Relaxed point defects in CuSc5O8 (F-43m)

Each is one defect in a periodic cell, named by the atoms that it adds and removes. Nearby atoms may have rearranged, and its site needn't be the most stable one. Unless it was free, the lattice is the bulk crystal's, which may come from another functional.

O in place of one Cu atom (Cu5O49Sc30, charge -3), loosely relaxed in r2SCAN:
84
Lattice="8.8136 4.4068 -4.4068 4.4068 -8.8136 -4.4068 -4.4068 -4.4068 -8.8136" pbc="T T T"
O 7.34 -7.771 -16.226
O 3.196 -10.116 -14.404
O 7.64 -5.685 -14.393
Sc 5.578 -5.48 -14.393
Sc 7.576 -7.772 -14.279
O 5.493 -7.541 -14.348
O 5.446 -3.347 -14.274
Cu 4.326 -8.834 -13.308
O 0.68 -11.495 -12.544
Sc 1.022 -7.486 -12.183
O 5.472 -5.402 -12.209
O 3.401 -3.322 -12.212
O 7.745 -7.841 -12.12
O 3.189 -7.499 -12.092
Sc 3.332 -5.489 -12.099
Sc 5.548 -3.248 -12.115
Sc -0.88 -10.186 -12.048
O 1.198 -9.389 -12.01
O 9.958 -5.642 -12.021
O 1.269 -5.429 -11.975
O 7.628 -3.225 -12.012
O 5.692 -1.259 -11.962
Sc 2.009 -11.148 -11.211
Sc 2.2 -2.166 -11.066
Sc 6.582 -6.611 -11.027
Sc 3.216 -7.794 -10.07
Sc -1.089 -3.392 -10.074
O 5.405 -7.834 -9.955
O 1.192 -7.509 -10.023
O 3.266 -5.651 -10.038
O 5.601 -3.218 -10.032
O 7.606 -1.219 -10.024
Sc 5.519 -1.124 -9.958
O 3.346 -9.884 -9.894
O -0.965 -5.504 -9.885
Sc 1.229 -5.503 -9.899
Sc 9.923 -5.544 -9.926
O 1.093 -3.36 -9.877
Sc 7.667 -3.291 -9.948
O 7.738 -5.436 -9.847
O 9.811 -3.383 -9.847
O 3.352 -1.099 -9.799
O 5.36 0.969 -9.779
Cu 0.058 -8.785 -8.871
Cu 4.509 -4.482 -8.802
Cu 8.837 -0.116 -8.756
O 3.336 -7.807 -7.854
O -0.975 -3.445 -7.87
Sc 5.509 -7.684 -7.801
O 1.075 -5.459 -7.761
O 9.767 -5.449 -7.78
O 7.692 -3.378 -7.78
O 5.427 -1.061 -7.763
Sc 3.231 -9.953 -7.749
Sc -1.116 -5.542 -7.713
Sc 7.606 -5.518 -7.663
Sc 1.101 -3.289 -7.725
Sc 9.848 -3.258 -7.656
Sc 5.502 1.106 -7.694
O 3.188 -3.25 -7.598
O 1.213 -1.241 -7.634
Sc 3.292 -1.199 -7.642
O 10.085 -1.214 -7.607
O 7.573 1.181 -7.636
O 5.571 -5.649 -7.542
Sc 2.224 -6.669 -6.609
Sc 6.581 -2.209 -6.567
O 5.779 -7.785 -5.895
O 1.172 -3.255 -5.655
O 7.518 3.159 -5.713
O 3.16 -1.293 -5.596
Sc 1.055 -1.192 -5.568
O 5.608 1.194 -5.614
Sc 7.684 1.156 -5.562
Sc 3.235 -3.414 -5.53
O 5.387 -3.374 -5.463
O 7.792 -1 -5.455
O 3.382 -5.526 -5.407
Sc 5.542 -5.795 -5.297
Cu 4.374 -0.1 -4.477
O 0.99 -1.076 -3.453
O 3.32 -3.372 -3.388
O 3.228 1.238 -3.345
Sc 2.183 -2.177 -2.246

O in place of one Sc atom (Cu6O49Sc29, charge -3), loosely relaxed in r2SCAN:
84
Lattice="8.8136 4.4068 -4.4068 4.4068 -8.8136 -4.4068 -4.4068 -4.4068 -8.8136" pbc="T T T"
O 7.65 -7.573 -16.466
O 5.61 -7.608 -14.532
O 3.238 -9.976 -14.424
Sc 7.631 -7.759 -14.398
O 7.57 -5.656 -14.416
Sc 5.463 -5.587 -14.406
O 5.371 -3.431 -14.273
Cu 4.203 -9.015 -12.989
O 7.77 -7.824 -12.259
Sc 3.237 -5.577 -12.158
O 5.403 -5.451 -12.245
O 3.285 -3.414 -12.237
O 1.061 -9.836 -12.147
O 10.02 -5.659 -12.065
Sc 5.477 -3.311 -12.146
O 7.561 -3.182 -12.091
O 5.568 -1.238 -12.073
Sc 1.147 -7.709 -11.99
O 3.206 -7.61 -11.942
O 1.234 -5.646 -11.911
Sc 1.894 -2.335 -11.171
Sc 6.613 -6.619 -11.085
Sc 2.237 -10.984 -10.983
O 5.626 -3.205 -10.111
O 7.54 -1.207 -10.065
O 5.458 -7.759 -10.017
O 3.228 -5.551 -10.006
Sc 9.919 -5.541 -10.012
Sc -1.12 -3.27 -10.05
Sc 7.685 -3.28 -10.019
Sc 5.439 -1.178 -9.994
O 1.244 -7.574 -9.937
Sc 1.134 -5.522 -9.881
O -1.04 -5.407 -9.852
O 7.763 -5.437 -9.876
O 9.842 -3.359 -9.949
O 3.273 -1.107 -9.917
O 5.413 0.996 -9.909
O 3.423 -9.803 -9.808
Sc 3.397 -7.62 -9.804
O 1.053 -3.405 -9.678
Cu 0.031 -8.874 -8.898
Cu 4.476 -4.819 -8.782
O 9.899 -5.274 -7.896
O 7.93 -3.301 -7.906
O 3.171 -7.821 -7.77
O -1.052 -3.362 -7.759
Sc 9.976 -3.224 -7.806
Sc 3.234 -1.172 -7.754
O 5.402 -1.121 -7.847
Sc 5.532 1.103 -7.761
Sc 3.366 -9.882 -7.654
Sc -1.177 -5.5 -7.721
Sc 7.701 -5.504 -7.71
O 0.978 -5.422 -7.734
O 10.074 -1.152 -7.651
Sc 1.08 -3.261 -7.584
O 7.572 1.183 -7.65
O 5.82 -4.635 -7.473
O 3.152 -3.184 -7.506
O 1.199 -1.201 -7.534
Sc 6.466 -2.506 -6.76
O 5.895 -7.29 -6.701
Sc 2.226 -6.568 -6.629
O 5.588 1.216 -5.71
Sc 5.54 -5.502 -5.621
O 3.261 -1.17 -5.616
Sc 7.615 1.021 -5.604
O 7.582 3.13 -5.608
Sc 3.279 -3.26 -5.466
O 1.228 -3.158 -5.537
O 7.704 -1.141 -5.505
O 3.412 -5.415 -5.419
Sc 1.195 -1.005 -5.398
O 5.395 -3.331 -5.262
O 5.605 -7.598 -5.196
Cu -0.042 -4.396 -4.497
Cu 3.968 0.092 -4.394
Cu 8.693 4.309 -4.375
O 1.011 -1.262 -3.356
Sc 3.335 -5.517 -3.256
O 3.389 -3.384 -3.306
O 4.149 1.427 -3.082
Sc 2.183 -2.236 -2.164

O in place of one Sc atom (Cu6O49Sc29, charge -5), loosely relaxed in r2SCAN:
84
Lattice="8.8136 4.4068 -4.4068 4.4068 -8.8136 -4.4068 -4.4068 -4.4068 -8.8136" pbc="T T T"
O 7.588 -7.533 -16.439
O 5.593 -7.601 -14.5
O 3.282 -9.931 -14.363
Sc 7.615 -7.762 -14.415
Sc 5.442 -5.587 -14.396
O 7.547 -5.643 -14.407
O 5.38 -3.418 -14.269
O 1.365 -11.853 -13.307
Cu 4.18 -9.027 -12.898
O 7.782 -7.807 -12.255
Sc 3.237 -5.562 -12.157
O 5.401 -5.454 -12.234
O 3.295 -3.403 -12.246
O 0.948 -9.678 -12.102
O 10.007 -5.654 -12.059
Sc 5.49 -3.312 -12.136
O 7.567 -3.224 -12.052
Sc 1.099 -7.653 -11.988
O 3.17 -7.585 -11.954
O 5.614 -1.277 -12.046
O 1.237 -5.59 -11.892
Sc 2.046 -11.169 -11.356
Sc 1.81 -2.4 -11.212
Sc 6.607 -6.627 -11.093
O 5.431 -7.788 -10.086
O 5.608 -3.224 -10.094
O 3.243 -5.573 -10.004
Sc 9.92 -5.536 -9.99
Sc -1.229 -3.261 -10.019
Sc 7.665 -3.313 -9.979
Sc 5.419 -1.187 -10.007
O 7.541 -1.238 -10.038
O 3.385 -9.836 -9.862
O 1.227 -7.546 -9.925
Sc 1.148 -5.494 -9.866
O 7.754 -5.471 -9.867
O 9.827 -3.374 -9.929
O 3.285 -1.082 -9.895
O 5.394 0.978 -9.95
Sc 3.368 -7.678 -9.847
O -1.037 -5.416 -9.838
O 1.096 -3.42 -9.636
Cu 0.093 -8.943 -9.002
Cu 4.454 -4.815 -8.762
O 9.901 -5.285 -7.907
O 7.906 -3.316 -7.899
O 5.398 -1.097 -7.853
O 3.18 -7.838 -7.798
Sc 9.935 -3.254 -7.761
Sc 3.242 -1.148 -7.754
Sc 5.545 1.112 -7.786
Sc 3.335 -9.898 -7.729
Sc -1.134 -5.553 -7.698
Sc 7.571 -5.641 -7.685
O 1.037 -5.474 -7.717
O -0.884 -3.473 -7.702
O 7.578 1.18 -7.655
Sc 1.141 -3.301 -7.583
O 10.02 -1.152 -7.632
O 3.214 -3.156 -7.486
O 1.217 -1.229 -7.548
O 5.752 -4.51 -7.431
O 6.217 -6.995 -6.984
Sc 6.383 -2.586 -6.811
Sc 2.251 -6.623 -6.605
O 5.616 1.234 -5.726
Sc 5.546 -5.624 -5.602
O 3.237 -1.148 -5.603
Sc 7.631 1.027 -5.605
O 7.617 3.178 -5.618
O 1.261 -3.175 -5.524
Sc 3.309 -3.248 -5.456
O 7.722 -1.095 -5.474
O 3.398 -5.418 -5.418
Sc 1.13 -1.036 -5.442
O 5.387 -3.299 -5.225
Cu 4.446 -8.785 -4.819
Cu -0.056 -4.399 -4.56
Cu 3.975 0.065 -4.354
O 0.984 -1.244 -3.387
Sc 3.273 -5.496 -3.261
O 3.337 -3.334 -3.296
O 4.301 1.365 -3.037
Sc 2.147 -2.186 -2.16

Cu in place of one O atom (Cu7O47Sc30, charge +1), loosely relaxed in r2SCAN:
84
Lattice="8.8136 4.4068 -4.4068 4.4068 -8.8136 -4.4068 -4.4068 -4.4068 -8.8136" pbc="T T T"
O 7.586 -7.612 -16.411
O 5.631 -7.6 -14.397
O 7.594 -5.615 -14.427
Sc 7.718 -7.686 -14.348
Sc 5.52 -5.52 -14.329
O 5.418 -3.39 -14.234
Cu 3.576 -9.645 -14.011
Cu 8.815 -4.417 -13.182
Cu 4.405 -0.018 -13.173
Cu 4.867 -8.334 -12.73
O 1.003 -9.863 -12.204
O 7.782 -7.79 -12.183
O 5.425 -5.447 -12.169
O 3.356 -3.375 -12.172
Sc 1.102 -7.713 -12.096
Sc 3.256 -5.506 -12.075
Sc 5.52 -3.288 -12.076
O 3.193 -7.593 -11.989
O 1.192 -5.641 -11.997
O 10.025 -5.623 -12.008
O 7.593 -3.207 -11.998
O 5.607 -1.22 -11.999
Sc 2.194 -11.028 -11.036
Sc 6.625 -6.603 -11.013
Sc 2.173 -2.209 -11.004
O 1.204 -7.629 -10.026
O 3.176 -5.627 -10.003
Sc -1.164 -3.423 -9.967
O 5.614 -3.204 -10.008
O 7.596 -1.213 -10.017
O 3.372 -9.853 -9.856
Sc 3.263 -7.698 -9.909
Sc 1.112 -5.566 -9.923
Sc 9.962 -5.522 -9.941
O 7.792 -5.434 -9.861
Sc 7.686 -3.268 -9.928
Sc 5.521 -1.135 -9.93
O 5.438 -7.781 -9.846
O -1.054 -5.496 -9.844
O 1 -3.404 -9.846
O 9.835 -3.379 -9.823
O 3.359 -1.036 -9.833
O 5.443 1.025 -9.843
Cu 4.372 -4.391 -8.828
Cu 8.827 0.001 -8.782
O 3.365 -7.794 -7.773
Sc 7.655 -5.571 -7.793
O 1.011 -5.444 -7.779
O 9.82 -5.448 -7.782
O -1.046 -3.397 -7.802
O 7.768 -3.405 -7.774
O 5.441 -1.043 -7.772
Sc 3.277 -9.962 -7.691
Sc 5.512 -7.709 -7.697
Sc -1.137 -5.547 -7.667
Sc 1.107 -3.294 -7.696
Sc 9.921 -3.3 -7.67
Sc 3.308 -1.142 -7.677
Sc 5.533 1.118 -7.68
O 5.607 -5.635 -7.599
O 3.177 -3.205 -7.598
O 1.222 -1.2 -7.588
O 9.996 -1.227 -7.58
O 7.6 1.196 -7.591
Sc 2.161 -6.633 -6.62
Sc 6.597 -2.231 -6.597
O 5.605 -7.614 -5.624
Sc 5.389 -5.572 -5.555
O 1.183 -3.199 -5.622
O 3.191 -1.225 -5.603
O 5.604 1.216 -5.609
O 7.61 3.189 -5.617
Sc 3.25 -3.287 -5.522
Sc 1.12 -1.138 -5.51
Sc 7.672 1.115 -5.519
O 3.315 -5.457 -5.44
O 5.407 -3.409 -5.438
O 7.767 -1.053 -5.418
Cu 4.47 -0.056 -4.444
O 3.359 -3.393 -3.373
O 1.027 -1.041 -3.372
Sc 3.249 -5.538 -3.266
O 3.179 1.2 -3.192
Sc 2.172 -2.245 -2.206

Cu in place of one O atom (Cu7O47Sc30, charge +3), loosely relaxed in r2SCAN:
84
Lattice="8.8136 4.4068 -4.4068 4.4068 -8.8136 -4.4068 -4.4068 -4.4068 -8.8136" pbc="T T T"
O 7.793 -7.586 -16.398
O 3.149 -10.071 -14.468
O 5.672 -7.553 -14.47
O 7.571 -5.6 -14.398
Sc 5.517 -5.488 -14.355
Cu 4.418 -8.817 -14.253
Sc 7.703 -7.676 -14.268
O 5.395 -3.363 -14.243
O 0.986 -9.882 -12.202
O 7.773 -7.792 -12.162
O 5.399 -5.42 -12.187
O 3.358 -3.351 -12.207
Sc 3.233 -5.458 -12.098
Sc 5.515 -3.276 -12.103
O 10.047 -5.609 -12.034
O 7.558 -3.201 -12.01
O 5.636 -1.033 -11.979
Sc 1.332 -11.892 -11.9
Cu 4.29 -8.922 -11.939
Sc 1.117 -7.748 -11.937
O 1.19 -5.647 -11.949
O 3.173 -7.527 -11.832
Sc 6.567 -6.615 -11.033
Sc 2.197 -2.204 -10.996
Sc 9.842 -5.591 -9.958
O 3.201 -5.446 -9.988
O 5.602 -3.209 -10.041
O 7.613 -1.253 -9.99
O 1.289 -7.542 -9.879
Sc 1.107 -5.458 -9.901
O 7.736 -5.466 -9.866
O 9.847 -3.412 -9.857
Sc -1.059 -3.305 -9.917
Sc 7.676 -3.308 -9.943
Sc 5.541 -1.16 -9.873
O 5.387 0.963 -9.898
Sc 3.337 -7.37 -9.751
O -1.018 -5.445 -9.819
O 1.033 -3.326 -9.758
O 3.357 -1.043 -9.805
O 5.44 -7.769 -9.721
Cu 0.084 -8.892 -8.948
Cu 4.491 -4.25 -8.681
Sc 7.634 -5.582 -7.763
O 9.835 -5.453 -7.803
O -1.069 -3.433 -7.799
O 7.81 -3.408 -7.787
Sc 9.993 -3.273 -7.773
O 5.464 -1.031 -7.768
Sc 5.559 1.143 -7.775
O 3.376 -7.803 -7.707
Sc -1.062 -5.576 -7.655
O 1.045 -5.413 -7.729
Sc 3.353 -1.162 -7.68
Sc 3.271 -9.938 -7.561
O 5.571 -5.658 -7.572
O 10.03 -1.237 -7.616
O 7.621 1.242 -7.624
Sc 5.509 -7.711 -7.531
Sc 1.06 -3.283 -7.53
O 3.167 -3.207 -7.539
O 1.278 -1.228 -7.419
Sc 2.185 -6.587 -6.56
Sc 6.617 -2.232 -6.609
O 5.58 1.18 -5.677
O 3.356 -1.205 -5.568
Sc 7.631 1.05 -5.553
O 7.52 3.145 -5.615
Sc 5.508 -5.464 -5.506
Sc 3.35 -3.296 -5.491
O 1.265 -3.111 -5.472
O 5.632 -7.589 -5.379
O 3.368 -5.422 -5.413
O 5.49 -3.372 -5.355
O 7.768 -1.058 -5.421
Sc 1.433 -1.062 -5.341
Cu -0.052 -4.35 -4.559
Cu 8.627 4.072 -4.399
Cu 4.575 0.068 -4.302
O 3.397 -3.359 -3.316
O 1.002 -1.026 -3.296
Sc 3.257 -5.466 -3.248
O 3.152 1.166 -3.168
Sc 2.215 -2.219 -2.142

Cu in place of one O atom (Cu7O47Sc30, charge +2, atomic moments summing to 0.5 μB), loosely relaxed in r2SCAN:
84
Lattice="8.8136 4.4068 -4.4068 4.4068 -8.8136 -4.4068 -4.4068 -4.4068 -8.8136" pbc="T T T"
O 7.796 -7.587 -16.397
O 3.171 -10.055 -14.465
O 5.679 -7.534 -14.469
O 7.58 -5.593 -14.407
Sc 5.521 -5.474 -14.357
Sc 7.705 -7.669 -14.268
Cu 4.433 -8.799 -14.211
O 5.409 -3.353 -14.23
Cu 4.176 -0.621 -13.093
O 0.98 -9.886 -12.22
O 7.774 -7.781 -12.163
O 5.41 -5.413 -12.186
O 3.353 -3.357 -12.191
O 10.028 -5.623 -12.052
Sc 3.248 -5.477 -12.081
Sc 5.52 -3.288 -12.08
Sc 1.116 -7.739 -11.953
O 7.533 -3.172 -11.978
O 5.638 -1.011 -11.952
Sc 1.303 -11.907 -11.932
Cu 4.181 -9.027 -11.911
O 3.161 -7.536 -11.874
O 1.197 -5.636 -11.942
Sc 6.578 -6.604 -11.019
Sc 2.194 -2.2 -10.992
Sc 9.87 -5.555 -9.984
O 3.219 -5.503 -9.987
O 5.586 -3.205 -10.019
O 7.598 -1.242 -9.974
O 1.275 -7.541 -9.899
Sc 1.144 -5.469 -9.887
O 7.756 -5.446 -9.865
O 9.841 -3.389 -9.852
Sc -1.049 -3.303 -9.921
Sc 7.667 -3.297 -9.932
O 5.378 0.958 -9.897
Sc 3.343 -7.502 -9.764
O -0.999 -5.442 -9.803
O 1.047 -3.332 -9.755
Sc 5.528 -1.158 -9.844
O 3.349 -1.036 -9.8
O 5.489 -7.721 -9.714
Cu 0.262 -9.039 -9.122
Cu 4.433 -4.313 -8.687
Sc 7.658 -5.58 -7.758
O 9.853 -5.446 -7.815
O -1.081 -3.435 -7.806
O 7.812 -3.396 -7.78
Sc 9.995 -3.268 -7.766
Sc 5.55 1.131 -7.755
Sc 3.267 -9.94 -7.702
O 3.389 -7.767 -7.68
O 1.046 -5.413 -7.72
Sc 3.317 -1.14 -7.654
O 5.451 -1.033 -7.75
Sc -1.053 -5.571 -7.644
O 5.596 -5.637 -7.571
O 10.039 -1.236 -7.61
O 7.608 1.228 -7.619
Sc 5.52 -7.7 -7.529
Sc 1.059 -3.282 -7.53
O 3.166 -3.191 -7.529
O 1.259 -1.239 -7.444
Sc 2.203 -6.579 -6.551
Sc 6.632 -2.213 -6.599
O 5.592 1.205 -5.665
O 7.527 3.196 -5.674
O 3.294 -1.182 -5.563
Sc 5.517 -5.448 -5.519
Sc 3.339 -3.257 -5.478
O 1.262 -3.128 -5.477
Sc 7.646 1.098 -5.55
O 5.667 -7.55 -5.386
O 3.375 -5.399 -5.414
O 5.49 -3.348 -5.361
O 7.776 -1.029 -5.422
Sc 1.296 -1.059 -5.342
Cu -0.128 -4.27 -4.605
Cu 4.561 0.034 -4.334
Sc 3.257 -5.462 -3.264
O 3.395 -3.353 -3.311
O 1.033 -1.015 -3.255
O 3.175 1.179 -3.162
Sc 2.229 -2.202 -2.128

Sc in place of one O atom (Cu6O47Sc31, charge +1), loosely relaxed in r2SCAN:
84
Lattice="8.8136 4.4068 -4.4068 4.4068 -8.8136 -4.4068 -4.4068 -4.4068 -8.8136" pbc="T T T"
O 7.637 -7.619 -16.406
Cu 4.139 -9.031 -14.591
O 5.523 -7.64 -14.537
O 7.57 -5.71 -14.387
Sc 5.486 -5.54 -14.4
Sc 7.574 -7.791 -14.309
O 5.416 -3.398 -14.277
Cu 0.295 -12.964 -13.004
Sc 3.631 -9.581 -12.226
O 7.694 -7.857 -12.169
O 5.401 -5.454 -12.239
O 3.356 -3.382 -12.212
O 1.252 -9.809 -12.142
O 9.997 -5.675 -12.086
Sc 3.263 -5.504 -12.098
Sc 5.525 -3.302 -12.137
O 7.579 -3.128 -12.079
Sc 1.07 -7.629 -12.017
O 3.181 -7.613 -11.952
O 1.194 -5.585 -11.957
O 5.568 -1.214 -11.987
Sc 6.551 -6.627 -11.065
Sc 2.136 -2.223 -11.069
Sc 2.014 -11.202 -10.81
O 5.627 -3.276 -10.062
O 3.384 -9.838 -9.982
O 1.203 -7.56 -9.951
O 3.207 -5.578 -10.02
Sc 9.968 -5.516 -10.021
O 7.781 -5.43 -9.991
Sc 7.712 -3.258 -10.033
O 7.539 -1.192 -10.031
Sc 1.125 -5.497 -9.884
O 9.861 -3.359 -9.932
Sc -1.056 -3.239 -9.944
Sc 5.451 -1.243 -9.894
O 5.447 -7.767 -9.791
Sc 3.289 -7.613 -9.829
O -1.04 -5.363 -9.827
O 1.05 -3.366 -9.789
O 3.29 -1.119 -9.828
O 5.265 0.862 -9.73
Cu 0.052 -8.922 -9.002
Cu 4.423 -4.387 -8.781
Cu 8.751 -0.006 -8.849
Sc 7.637 -5.58 -7.953
O 9.833 -5.418 -7.879
O 7.809 -3.39 -7.87
Sc 9.979 -3.243 -7.834
Sc 3.253 -9.994 -7.745
O 3.38 -7.8 -7.741
Sc -1.185 -5.481 -7.693
O 0.995 -5.431 -7.737
O -1.011 -3.158 -7.746
O 5.4 -1.112 -7.748
Sc 5.519 -7.707 -7.617
O 5.624 -5.616 -7.583
Sc 1.156 -3.351 -7.599
Sc 3.278 -1.186 -7.649
O 10.082 -1.198 -7.648
Sc 5.461 1.055 -7.643
O 7.549 1.158 -7.635
O 3.202 -3.249 -7.534
O 1.184 -1.242 -7.533
Sc 2.251 -6.564 -6.604
Sc 6.626 -2.266 -6.62
O 7.587 3.161 -5.709
O 5.679 -7.53 -5.581
O 3.223 -1.22 -5.584
Sc 7.668 1.126 -5.552
O 5.588 1.216 -5.602
Sc 5.571 -5.459 -5.524
Sc 3.296 -3.295 -5.453
O 1.232 -3.207 -5.54
O 7.759 -1.059 -5.451
O 3.446 -5.44 -5.386
O 5.439 -3.343 -5.367
Sc 1.187 -1.124 -5.416
Cu 4.481 -0.002 -4.39
O 3.381 -3.401 -3.302
O 1.026 -1.037 -3.323
Sc 3.341 -5.554 -3.234
O 3.202 1.23 -3.182
Sc 2.208 -2.193 -2.152

Sc in place of one O atom (Cu6O47Sc31, charge +3), relaxed in r2SCAN:
84
Lattice="8.8136 4.4068 -4.4068 4.4068 -8.8136 -4.4068 -4.4068 -4.4068 -8.8136" pbc="T T T"
O 7.826 -7.514 -16.35
O 5.694 -7.491 -14.448
O 7.634 -5.54 -14.379
Sc 5.558 -5.434 -14.354
O 3.189 -10.032 -14.247
Sc 7.699 -7.613 -14.216
O 5.427 -3.326 -14.222
Cu 4.466 -8.742 -14.126
O 1.17 -9.891 -12.181
O 5.457 -5.402 -12.173
O 3.393 -3.381 -12.177
O 7.735 -7.771 -12.124
Sc 3.34 -5.539 -12.065
Sc 5.545 -3.27 -12.074
Sc 3.375 -9.836 -11.957
Sc 1.102 -7.624 -12.02
O 9.986 -5.668 -12.006
O 1.264 -5.597 -11.964
O 5.63 -0.989 -11.986
Sc 1.138 -12.045 -11.903
O 3.198 -7.75 -11.895
O 7.561 -3.112 -11.943
Sc 6.588 -6.575 -10.95
Sc 2.222 -2.205 -11.002
O 1.228 -7.508 -9.965
O 3.255 -5.55 -10.006
O 5.604 -3.202 -10.01
Sc 1.188 -5.467 -9.891
Sc 9.91 -5.543 -9.941
Sc -1.044 -3.334 -9.94
Sc 7.69 -3.26 -9.9
O 7.576 -1.191 -9.949
O 5.353 0.938 -9.862
Sc 3.305 -7.592 -9.763
O -0.989 -5.409 -9.777
O 7.778 -5.415 -9.788
O 9.867 -3.371 -9.827
O 1.047 -3.334 -9.772
Sc 5.487 -1.171 -9.82
O 3.319 -1.013 -9.797
O 5.471 -7.736 -9.72
Cu 0.488 -9.079 -9.119
Cu 4.425 -4.349 -8.734
Sc 3.221 -9.999 -7.766
O 9.876 -5.418 -7.771
O -1.104 -3.238 -7.767
O 3.388 -7.783 -7.678
Sc 7.711 -5.525 -7.704
O 1.055 -5.415 -7.72
O 7.838 -3.366 -7.742
Sc 10.035 -3.233 -7.742
Sc 3.213 -1.091 -7.66
O 5.379 -1.053 -7.734
Sc 5.5 1.085 -7.677
Sc 5.526 -7.692 -7.603
Sc -1.047 -5.545 -7.601
Sc 1.146 -3.324 -7.579
O 3.18 -3.159 -7.563
O 10.117 -1.213 -7.585
O 7.555 1.168 -7.594
O 5.644 -5.615 -7.547
O 1.039 -1.225 -7.474
Sc 6.635 -2.184 -6.597
Sc 2.225 -6.584 -6.54
O 7.538 3.149 -5.674
O 3.245 -1.158 -5.6
O 5.591 1.204 -5.608
Sc 5.48 -5.454 -5.537
O 1.293 -3.175 -5.53
Sc 3.344 -3.218 -5.496
Sc 7.649 1.091 -5.515
O 5.639 -7.591 -5.403
O 3.408 -5.393 -5.389
O 5.489 -3.355 -5.383
O 7.807 -1.047 -5.403
Sc 1.217 -1.093 -5.35
Cu -0.257 -4.015 -4.714
Cu 4.527 -0.03 -4.385
O 3.418 -3.318 -3.329
O 1.03 -1.021 -3.272
Sc 3.291 -5.414 -3.219
O 3.195 1.233 -3.134
Sc 2.237 -2.179 -2.128
Cu 0.19 -0.429 -0.488

Sc in place of one O atom (Cu6O47Sc31, charge +5), loosely relaxed in r2SCAN:
84
Lattice="8.8136 4.4068 -4.4068 4.4068 -8.8136 -4.4068 -4.4068 -4.4068 -8.8136" pbc="T T T"
O 7.839 -7.504 -16.379
O 5.725 -7.491 -14.48
O 7.639 -5.516 -14.391
Sc 5.559 -5.447 -14.373
O 3.2 -10.006 -14.281
Cu 4.469 -8.714 -14.275
Sc 7.727 -7.593 -14.243
O 5.405 -3.345 -14.209
Cu 4.373 -0.862 -13.229
O 1.204 -9.881 -12.215
Sc 3.404 -9.81 -12.228
O 5.444 -5.44 -12.17
O 3.385 -3.426 -12.166
O 7.756 -7.765 -12.144
Sc 3.319 -5.535 -12.093
Sc 5.564 -3.339 -12.051
Sc 1.141 -12.02 -11.982
Sc 1.096 -7.644 -11.998
O 1.259 -5.615 -11.974
O 10.043 -5.626 -12.008
O 5.682 -0.965 -11.955
O 7.569 -3.12 -11.943
O 3.204 -7.794 -11.81
Sc 6.562 -6.633 -10.972
Sc 2.224 -2.207 -11.003
O 3.237 -5.519 -9.99
Sc -1.062 -3.359 -9.973
O 5.613 -3.185 -10.004
O 7.603 -1.181 -9.954
O 1.243 -7.499 -9.938
Sc 9.823 -5.574 -9.943
Sc 1.146 -5.436 -9.91
Sc 7.699 -3.248 -9.894
O 5.382 0.971 -9.902
O -1.002 -5.416 -9.782
O 7.728 -5.433 -9.818
O 9.861 -3.39 -9.847
O 1.036 -3.315 -9.77
Sc 5.516 -1.144 -9.829
O 3.332 -1.004 -9.801
O 5.392 -7.818 -9.732
Sc 3.308 -7.442 -9.744
Cu 0.455 -9.04 -9.079
Cu 4.504 -4.264 -8.671
O 9.853 -5.426 -7.775
O -1.094 -3.185 -7.801
Sc 10.069 -3.228 -7.782
O 3.381 -7.802 -7.689
Sc 7.685 -5.527 -7.749
O 1.06 -5.395 -7.73
O 7.846 -3.38 -7.74
Sc 3.263 -1.086 -7.695
O 5.39 -1.021 -7.747
Sc 5.54 1.127 -7.737
Sc 5.519 -7.697 -7.576
Sc -1.024 -5.559 -7.604
O 5.621 -5.625 -7.586
Sc 1.136 -3.303 -7.572
O 3.173 -3.141 -7.572
O 10.113 -1.205 -7.604
O 7.596 1.222 -7.574
Sc 3.279 -9.943 -7.535
O 1.003 -1.197 -7.391
Sc 6.619 -2.197 -6.619
Sc 2.199 -6.582 -6.544
Sc 5.445 -5.461 -5.576
O 3.29 -1.164 -5.585
O 5.569 1.188 -5.647
O 7.484 3.151 -5.592
Sc 3.364 -3.25 -5.512
O 1.296 -3.151 -5.513
Sc 7.606 1.021 -5.499
O 5.665 -7.55 -5.44
O 3.393 -5.391 -5.406
O 5.498 -3.359 -5.378
O 7.796 -1.076 -5.403
Sc 1.371 -1.089 -5.332
Cu -0.239 -4.004 -4.675
Cu 4.541 0.054 -4.313
O 3.417 -3.315 -3.332
O 1.012 -1.025 -3.269
Sc 3.28 -5.408 -3.229
O 3.18 1.226 -3.171
Sc 2.226 -2.211 -2.111
